Relaxed crystal structures

HoIr (Pm-3m), relaxed in PBE:
{"group": "Pm-3m", "cell": {"a": 3.41}, "sites": [["Ho", "1a", 0, 0, 0], ["Ir", "1b", 0.5, 0.5, 0.5]]}

TiOs (Pm-3m), relaxed in PBE:
{"group": "Pm-3m", "cell": {"a": 3.094}, "sites": [["Ti", "1a", 0, 0, 0], ["Os", "1b", 0.5, 0.5, 0.5]]}

MoRe (Pm-3m), relaxed in PBE:
{"group": "Pm-3m", "cell": {"a": 3.135}, "sites": [["Mo", "1a", 0, 0, 0], ["Re", "1b", 0.5, 0.5, 0.5]]}

OsBe (Pm-3m), relaxed in PBE:
{"group": "Pm-3m", "cell": {"a": 2.801}, "sites": [["Be", "1a", 0, 0, 0], ["Os", "1b", 0.5, 0.5, 0.5]]}

IrBe (Pm-3m), relaxed in PBE:
{"group": "Pm-3m", "cell": {"a": 2.799}, "sites": [["Be", "1a", 0, 0, 0], ["Ir", "1b", 0.5, 0.5, 0.5]]}

TaMn (Pm-3m), relaxed in PBE:
{"group": "Pm-3m", "cell": {"a": 3.06}, "sites": [["Ta", "1a", 0, 0, 0], ["Mn", "1b", 0.5, 0.5, 0.5]]}

WMo (Pm-3m), relaxed in PBE:
{"group": "Pm-3m", "cell": {"a": 3.172}, "sites": [["Mo", "1a", 0, 0, 0], ["W", "1b", 0.5, 0.5, 0.5]]}
